Relaxed structures: amorphous Hf74Si19Al7 oxynitride with 48% N

A learned potential made each cell by melting and quenching, and DFT then relaxed it at 0 K.

A cell of the glass, with its volume free (Al3Hf28N29O31Si7), relaxed in r2SCAN+rVV10:
98
Lattice="10.815 0 0 0 10.815 0 0 0 10.815" pbc="T T T"
N 9.677 6.595 0.247
Hf 4.535 1.558 0.282
Hf 5.488 4.68 0.322
N 1.072 4.292 0.413
N 4.569 6.771 0.401
O 7.302 7.485 0.72
Si 8.234 6.028 0.94
O 1.456 7.214 0.858
O 1.85 9.938 0.934
O 8.831 2.021 0.972
O 6.333 0.556 1.074
Hf 3.136 8.396 1.166
O 9.659 9.156 1.202
Si 5.808 7.259 1.439
N 2.226 2.078 1.528
O 4.871 3.253 1.624
O 4.098 0.102 1.856
Hf 10.437 7.322 2.113
N 5.328 8.712 2.164
Si 5.659 10.43 2.18
Hf 1.449 3.847 2.332
N 5.951 5.778 2.351
Hf 2.199 0.357 2.615
Si 8.901 2.35 2.563
N 8.759 6.12 2.576
Al 9.616 10.207 2.591
O 0.267 0.226 2.894
N 10.517 2.871 2.954
N 0.611 5.891 3.25
O 8.081 3.57 3.26
N 8.682 0.822 3.435
Hf 4.843 4.207 3.414
N 2.698 8.671 3.415
O 2.901 4.603 3.689
O 9.814 8.736 3.708
N 5.995 10.634 3.844
Hf 9.914 4.683 4.002
Hf 7.287 6.034 4.129
Hf 2.132 6.88 4.315
Hf 4.806 8.626 4.337
O 4.273 2.542 4.379
Si 7.481 0.361 4.591
N 2.057 1.025 4.718
Hf 0.025 1.506 4.656
O 4.077 6.722 4.76
O 6 4.738 4.969
N 0.529 3.695 5.332
O 8.769 5.541 5.348
N 6.458 7.54 5.267
Si 9.611 9.227 5.285
Hf 4.906 0.996 5.456
N 8.115 9.912 5.519
O 10.792 10.313 5.546
N 6.915 1.574 5.703
Hf 2.617 3.199 5.686
Hf 2.016 9.837 5.79
N 4.122 9.834 5.858
N 1.458 7.816 5.958
O 9.564 1.802 6.366
Hf 5.054 5.963 6.432
O 9.464 8.046 6.411
N 3.566 4.646 6.819
Hf 7.339 8.464 6.843
Si 8.01 2.124 6.86
N 4.051 1.898 7.032
Hf 10.504 3.562 7.311
O 8.358 3.682 7.309
O 1.461 2.498 7.374
Hf 0.217 7.209 7.507
O 6.272 9.98 7.587
N 4.86 7.571 7.783
N 2.2 10.371 7.842
O 6.122 4.887 7.924
Al 2.611 1.334 7.997
Hf 4.27 9.566 8.103
Hf 4.545 3.478 8.338
N 10.206 5.429 8.284
O 7.666 1.542 8.376
O 7.929 7.329 8.55
Hf 8.037 5.287 8.657
O 1.835 6.471 8.687
Al 6.727 0.124 8.986
N 10.747 8.412 9.145
O 10.314 2.741 9.205
Hf 3.73 6.786 9.273
O 5.051 0.159 9.538
N 3.066 2.067 9.619
Hf 1.371 9.719 9.707
O 3.944 4.781 9.767
N 3.236 8.745 9.838
N 8.182 10.284 9.802
Hf 9.16 1.268 10.02
O 5.672 2.879 10.013
O 0.236 0.567 10.239
Hf 0.577 5.932 10.209
Hf 8.917 8.476 10.153
Hf 1.301 2.382 10.504
N 7.506 4.961 10.635

A cell of the glass, with its volume free (Al2Hf29N30O32Si8), relaxed in r2SCAN+rVV10:
101
Lattice="10.8791 0 0 0 10.8791 0 0 0 10.8791" pbc="T T T"
N 9.746 0.12 0.035
Al 5.899 0.097 0.121
Hf 1.01 10.386 0.189
O 4.513 1.211 0.291
O 10.194 3.091 0.387
O 7.197 3.917 0.365
N 1.944 1.414 0.454
Hf 3.941 5.214 0.865
N 7.302 0.985 1.004
N 2.538 6.761 1.023
O 8.657 8.52 1.085
N 2.262 3.975 1.209
O 10.726 6.19 1.224
Hf 6.545 7.709 1.222
O 5.668 9.534 1.197
N 1.488 9.419 1.787
Hf 3.434 2.217 1.871
O 4.895 3.63 1.878
O 5.487 6.131 1.922
Hf 9.04 10.528 1.97
Si 2.362 8.045 2.175
Hf 6.834 4.275 2.496
Hf 1.298 5.26 2.495
Si 6.605 1.183 2.57
Hf 9.448 6.983 2.629
N 4.948 0.988 2.953
O 7.496 7.408 2.987
N 3.861 8.173 2.973
O 8.745 4.993 3.061
N 9.807 1.01 3.23
O 1.319 7.225 3.243
Hf 5.017 9.731 3.31
N 7.224 10.581 3.347
N 7.181 2.525 3.419
O 2.477 2.086 3.549
N 9.677 8.937 3.514
O 3.135 5.283 3.666
N 0.659 3.965 4.041
Hf 4.699 6.529 4.128
O 6.175 5.117 4.202
Hf 0.597 1.608 4.264
O 10.183 6.533 4.524
Hf 7.852 8.999 4.465
O 5.846 8.265 4.708
Hf 0.428 8.386 4.723
Al 4.85 1.378 4.823
Hf 8.395 1.374 4.759
O 1.239 10.519 4.833
Hf 9.756 4.569 4.878
O 3.98 10.644 4.917
Hf 2.55 3.864 5.111
O 4.439 3.026 5.275
O 2.42 8.387 5.429
Si 2.63 9.986 5.59
N 10.04 2.239 5.651
O 8.043 3.71 5.929
O 6.259 1.322 5.988
O 1.895 2.083 5.952
N 8.428 10.487 6.006
Hf 6.02 4.06 6.064
N 4.88 5.978 6.229
O 8.128 7.989 6.276
N 10.669 8.597 6.691
N 2.228 4.833 6.845
Hf 6.193 7.454 6.856
Si 9.122 9.203 6.916
O 5.686 9.451 6.976
N 10.216 4.948 7.084
N 2.708 10.309 7.244
Hf 9.433 2.817 7.506
Hf 6.858 0.113 7.6
Hf 1.697 1.315 7.731
O 7.584 6.103 7.839
Si 0.91 4.519 7.856
O 6.04 3.869 7.992
Hf 1.157 9.087 8.115
Si 9.092 5.536 8.22
Hf 3.511 5.948 8.199
N 0.439 2.909 8.369
N 0.214 0.095 8.524
O 5.068 7.471 8.494
N 8.604 9.569 8.549
Hf 4.212 9.349 8.572
N 8.456 1.406 8.776
N 2.432 7.597 8.766
O 3.051 2.015 9.029
O 8.602 4.159 9.041
Si 9.539 0.095 9.205
O 9.877 6.538 9.237
N 5.712 10.621 9.256
N 1.477 5.053 9.402
Hf 6.546 5.034 9.586
N 4.532 5.176 9.868
N 2.804 10.188 9.9
Hf 8.889 8.094 10.027
O 0.18 8.628 10.013
Si 3.2 0.914 10.238
Hf 1.163 6.805 10.347
N 7.233 6.924 10.409
Hf 1.107 3.177 10.51
Hf 8.475 2.381 10.704

A cell of the glass, with its volume free (Al3Hf29N29O33Si7), relaxed in r2SCAN+rVV10:
101
Lattice="10.7676 0 0 0 10.7676 0 0 0 10.7676" pbc="T T T"
O 9.763 3.012 0.01
N 5.945 6.753 0.018
N 4.143 1.749 0.184
O 4.223 4.493 0.318
Hf 2.754 0.185 0.437
Hf 10.34 9.041 0.437
N 9.325 0.2 0.523
O 6.925 3.244 0.629
O 6.408 10.647 0.609
Hf 1.822 6.391 0.654
N 1.468 1.832 0.791
Al 2.984 3.192 0.907
Si 4.895 5.798 1.128
N 1.702 4.528 1.26
O 3.617 6.806 1.444
Hf 0.122 3.419 1.637
O 7.959 6.662 1.618
N 0.43 7.501 1.681
Hf 5.39 1.17 1.787
Hf 7.183 9.036 1.829
N 0.862 10.197 2.108
O 9.442 4.737 2.346
N 3.765 10.66 2.271
Hf 9.72 0.326 2.524
Hf 7.428 3.953 2.465
N 5.549 5.2 2.622
O 3.319 2.671 2.699
N 9.058 9.032 2.76
Hf 9.573 6.796 2.877
Hf 1.949 1.017 3.108
O 8.315 2.224 3.132
N 5.992 8.022 3.104
N 0.202 2.032 3.209
N 6.53 10.605 3.214
O 5.825 2.583 3.261
Hf 1.314 8.686 3.566
Hf 4.771 9.504 3.773
Hf 4.25 4.053 3.855
O 3.153 8.162 4.258
O 7.44 4.63 4.374
O 2.407 4.704 4.382
Hf 6.45 6.41 4.37
O 8.913 0.354 4.462
Hf 6.898 1.392 4.611
N 0.238 7.155 4.587
N 8.401 7.133 4.691
N 1.604 10.431 4.674
Hf 8.036 9.307 4.815
Hf 9.749 2.278 4.864
O 10.123 4.252 5.117
O 4.717 0.486 5.193
O 4.684 5.718 5.262
Hf 0.984 5.36 5.515
O 5.54 8.506 5.635
O 4.816 3.087 5.678
Si 9.719 7.381 5.809
N 7.98 2.481 6.01
Si 1.333 0.45 6.125
Hf 3.81 7.421 6.106
O 7.088 10.62 6.138
O 10.754 1.341 6.237
Si 4.194 1.647 6.261
N 2.506 1.731 6.324
N 9.429 8.961 6.272
Hf 8.552 4.597 6.456
O 6.92 5.741 6.595
O 2.032 6.69 6.783
N 9.948 6.218 7.065
O 1.361 4.174 7.163
Hf 5.302 4.738 7.16
Hf 5.479 10.07 7.177
O 1.1 10.094 7.332
O 3.663 8.977 7.452
Si 2.181 2.83 7.642
N 4.847 1.167 7.731
Al 8.398 1.799 7.717
Al 10.116 9.653 7.771
N 4.461 6.406 7.9
N 9.063 3.484 8.13
N 3.596 3.648 8.246
Hf 2.506 5.55 8.419
N 9.332 0.359 8.529
O 1.359 2.006 8.736
O 6.301 4.098 8.768
Si 10.127 6.553 8.8
Hf 1.993 8.946 8.816
O 6.221 9.242 8.805
O 7.109 1.601 9.083
N 10.617 8.244 9.053
Hf 5.178 2.47 9.334
Hf 4.74 7.813 9.449
O 0.649 5.699 9.456
N 8.694 6.007 9.714
N 2.716 7.209 9.659
Hf 8.158 3.974 9.795
Hf 7.775 10.497 9.87
Hf 10.7 1.384 9.975
O 3.61 9.59 9.967
O 1.048 10.241 10.133
Si 7.706 6.947 10.748
N 8.227 8.584 10.696

A cell of the glass, with its volume free (Al3Hf28N29O31Si7), relaxed in r2SCAN+rVV10:
98
Lattice="10.7137 0 0 0 10.7137 0 0 0 10.7137" pbc="T T T"
N 5.91 6.079 0.076
Hf 3.713 6.3 0.224
Hf 2.163 2.567 0.302
N 9.45 7.867 0.31
O 4.286 8.313 0.329
Hf 6.864 4.278 0.447
N 1.614 6.637 0.61
O 6.686 9.527 0.557
Hf 7.736 0.592 0.763
O 1.325 0.827 0.829
Hf 10.446 5.376 0.773
Al 5.129 1.916 0.901
N 0.076 3.297 0.986
Si 1.925 10.047 0.96
Al 5.032 9.556 1.433
O 8.398 5.204 1.568
Si 9.918 8.814 1.653
N 5.45 3.556 1.784
N 0.882 8.975 1.792
O 3.303 10.158 1.814
O 9.167 10.238 1.905
O 5.43 0.629 2.095
O 2.542 3.404 2.12
O 7.883 1.816 2.398
N 3.685 6.192 2.385
Al 3.977 4.331 2.63
Hf 1.664 7.043 2.581
N 0.326 5.488 2.726
O 9.526 7.903 2.969
Hf 0.616 3.414 3.134
N 5.131 8.791 3.101
Si 4.817 7.137 3.297
Hf 8.347 5.751 3.565
N 6.452 6.575 3.557
Hf 8.852 0.575 3.74
O 0.026 1.503 3.682
Hf 6.309 2.702 3.687
Hf 4.26 10.576 3.949
O 7.384 10.062 4.189
O 2.748 1.396 4.288
N 4.575 3.989 4.28
Si 10.069 8.204 4.533
N 9.756 4.138 4.582
O 2.521 9.595 4.62
N 7.24 4.332 4.692
N 0.824 7.373 4.736
O 1.838 3.865 4.757
Hf 1.146 0.375 4.932
N 5.217 1.49 4.901
N 4.261 7.065 4.93
Hf 6.51 8.388 4.922
O 8.649 7.442 5.039
N 7.975 1.835 5.099
N 10.14 9.832 5.066
Hf 5.544 5.432 5.41
Hf 3.583 2.783 5.499
Si 8.47 3.419 5.484
Hf 0.547 5.299 5.539
O 5.193 9.743 5.687
Hf 2.654 7.925 5.835
Hf 6.622 0.535 6.215
N 6.532 6.83 6.609
O 2.101 6.141 6.675
O 9.792 6.183 6.75
O 7.796 9.387 6.65
N 0.64 1.027 6.821
O 8.369 3.609 7.143
O 4.759 4.643 7.149
Hf 9.755 10.357 7.148
Hf 8.348 7.515 7.244
N 0.483 4.007 7.293
O 2.848 9.039 7.436
O 8.332 0.884 7.539
Si 1.126 2.453 7.635
N 2.801 2.871 7.578
N 5.818 1.626 7.754
O 10.116 8.701 8.201
Hf 9.569 4.957 8.294
Hf 2.16 5.065 8.33
Hf 5.789 6.036 8.421
Hf 7.578 2.273 8.729
Hf 4.561 2.8 8.77
N 8.019 6.402 8.949
N 3.696 6.721 8.858
O 5.996 8.241 8.928
Hf 3.973 8.701 9.027
O 6.277 4.09 9.116
O 0.727 2.423 9.34
N 0.4 5.853 9.334
O 8.983 3.713 9.896
Hf 0.497 7.893 9.9
N 9.125 1.112 10.088
O 3.137 4.37 10.064
O 2.061 9.35 10.124
N 3.839 1.696 10.361
Si 10.067 2.447 10.392
Hf 7.23 7.636 10.475
N 6.627 2.084 10.578

A cell of the glass, with its volume free (Al3Hf28N29O31Si7), relaxed in r2SCAN+rVV10:
98
Lattice="10.6515 0 0 0 10.6515 0 0 0 10.6515" pbc="T T T"
O 5.685 7.683 0.074
Hf 5.229 9.753 0.184
Hf 4.881 3.06 0.374
O 10.313 10.461 0.376
N 0.618 2.469 0.473
O 5.13 5.195 0.655
N 0.319 7.881 0.72
O 0.373 5.153 0.937
Hf 1.538 9.569 0.91
Hf 9.519 3.689 0.951
Hf 9.123 8.998 1.244
O 8.129 2.083 1.339
O 8.102 5.033 1.287
N 3.017 3.531 1.37
Hf 6.842 6.527 1.4
O 2.869 6.367 1.593
Al 1.088 6.548 1.738
O 2.25 0.552 2
O 5.677 2.381 2.112
O 5.008 9.932 2.165
Hf 1.621 2.464 2.344
N 7.445 8.309 2.373
Hf 3.994 4.976 2.597
Si 7.132 1.895 2.721
O 2.353 8.803 2.753
O 10.437 3.307 2.874
O 10.249 9.433 2.909
N 7.359 0.234 3.117
Si 6.391 9.466 3.057
N 5.809 6.003 3.221
O 0.429 6.62 3.34
Hf 3.356 10.399 3.563
N 7.587 2.95 3.986
N 2.596 4.934 4.024
O 2.672 1.749 4.12
Hf 0.976 8.355 4.283
N 5.554 8.79 4.435
Hf 8.943 10.161 4.386
Si 5.749 7.098 4.581
Hf 9.489 3.105 4.735
N 4.751 3.738 4.713
O 4.779 0.533 4.913
Hf 6.627 4.526 4.915
O 9.349 5.193 4.953
Hf 0.832 5.397 4.965
N 9.929 1.087 5.143
O 1.873 10.133 5.062
Al 4.118 2.121 5.172
Si 3.711 4.961 5.325
O 0.844 3.287 5.416
N 7.129 6.619 5.53
N 1.778 7.086 5.595
N 9.888 8.458 5.556
N 4.6 6.356 5.675
Hf 1.308 1.367 5.812
N 7.789 10.229 5.994
Hf 5.913 9.945 6.315
Hf 9.002 6.683 6.395
N 3.296 1.97 6.838
O 2.929 4.636 6.792
N 9.1 3.262 6.942
O 6.372 4.282 6.973
Hf 8.596 1.091 7.158
N 0.205 5.595 7.173
Hf 0.065 9.223 7.297
O 6.424 1.168 7.367
Hf 5.931 6.467 7.374
O 0.419 0.621 7.487
Hf 2.268 6.642 7.546
N 6.317 8.459 7.738
Si 2.72 3.268 7.76
Si 10.402 4.088 7.87
N 1.906 8.643 7.967
O 7.776 6.027 8.18
N 1.111 3.124 8.336
O 9.679 7.736 8.255
O 9.14 10.094 8.34
O 4.211 10.255 8.297
O 4.184 6.538 8.448
Hf 4.819 1.603 8.484
Hf 7.748 3.861 8.495
Hf 7.829 8.677 9.033
Si 2.844 9.591 8.973
N 8.861 1.911 9.186
N 3.609 3.312 9.22
N 9.668 4.511 9.462
Hf 0.105 1.201 9.581
N 1.839 6.017 9.574
O 1.88 0.068 9.707
N 6.387 2.726 9.659
Hf 10.407 6.478 9.769
Hf 1.785 3.99 10.281
Al 7.586 1.367 10.363
Hf 3.803 6.746 10.419
N 7.259 10.154 10.444
O 4.611 0.998 10.474
N 3.282 8.799 10.458
O 8.474 7.458 10.61

A cell of the glass, with its volume free (Al2Hf29N30O32Si8), relaxed in r2SCAN+rVV10:
101
Lattice="10.768 0 0 0 10.768 0 0 0 10.768" pbc="T T T"
O 5.827 8.065 0.14
Hf 6.378 10.162 0.104
Hf 3.836 1.394 0.195
N 8.192 0.664 0.387
O 8.342 8.741 0.503
Hf 7.223 2.517 0.613
O 8.491 4.138 0.684
N 1.876 4.665 0.721
N 4.256 10.139 0.692
Al 1.061 0.47 0.804
Hf 3.981 4.774 0.85
Hf 1.406 6.751 0.899
O 3.6 6.779 0.875
Hf 9.024 6.779 0.922
Si 9.156 10.112 0.919
Hf 10.6 3.857 1.376
O 7.161 6.341 1.571
N 0.718 2.044 1.685
N 5.708 3.618 1.684
N 10.594 7.568 2.148
N 1.522 9.967 2.144
N 3.699 1.648 2.296
Hf 5.977 7.851 2.292
O 6.663 9.92 2.303
N 9.464 9.947 2.615
O 7.925 2.685 2.722
O 9.305 5.349 2.692
Hf 3.446 10.151 2.671
Hf 7.282 4.738 2.769
Si 4.734 2.952 2.949
O 1.946 6.497 2.926
Si 0.222 9.101 2.911
N 3.53 4.214 3.035
O 4.154 8.303 3.05
Hf 1.999 2.645 3.225
O 0.714 4.208 3.207
O 5.569 6.124 3.431
Si 7.927 9.696 3.415
Hf 0.186 6.039 3.785
N 7.398 8.169 3.935
Hf 3.585 6.193 4.031
Al 7.29 1.866 4.144
O 7.884 0.226 4.433
N 5.562 2.44 4.358
O 3.252 0.093 4.611
N 0.703 8.837 4.557
O 7.33 5.052 4.805
O 0.31 1.007 5.089
O 2.554 2.712 5.264
Hf 6.552 6.943 5.324
N 1.72 6.425 5.533
O 10.682 4.547 5.596
O 8.109 2.388 5.655
N 4.692 7.703 5.701
O 3.736 5.087 5.756
Si 0.697 7.753 5.849
Hf 1.645 10.497 5.78
Hf 4.304 1.554 5.928
Hf 9.353 0.734 6.057
N 9.905 7.02 6.231
O 9.24 9.558 6.169
Hf 6.927 3.915 6.399
Hf 1.909 4.298 6.355
O 5.777 0.268 6.466
Si 9.887 5.351 6.777
Hf 3.329 6.929 7.022
N 7.237 7.884 7.09
Si 8.894 8.249 7.057
O 1.516 8.588 7.06
N 2.956 0.52 7.22
Hf 5.561 9.173 7.205
N 5.397 2.733 7.359
N 8.463 4.737 7.395
O 5.82 5.515 7.382
N 0.262 0.47 7.907
O 8.445 0.855 7.872
O 1.731 2.82 7.972
O 0.069 5.108 8.115
N 2.765 5.232 8.15
Si 1.826 1.172 8.315
Hf 6.506 1.204 8.351
Hf 4.551 4.257 8.524
N 4.417 7.938 8.499
O 9.657 8.427 8.493
N 6.361 9.979 8.879
Hf 0.545 9.316 9.026
Hf 6.265 6.803 9.156
O 7.914 2.754 9.384
Hf 9.048 4.625 9.416
Hf 9.602 1.261 9.465
Hf 1.449 4.3 9.502
O 8.118 6.376 9.777
O 10.512 3.039 9.937
N 2.111 0.747 9.962
N 5.374 5.256 10.043
O 3.486 3.316 10.082
N 1.731 8.131 10.151
N 5.744 1.446 10.309
Hf 3.734 8.402 10.39
N 10.457 10.403 10.628
N 10.524 5.669 10.732
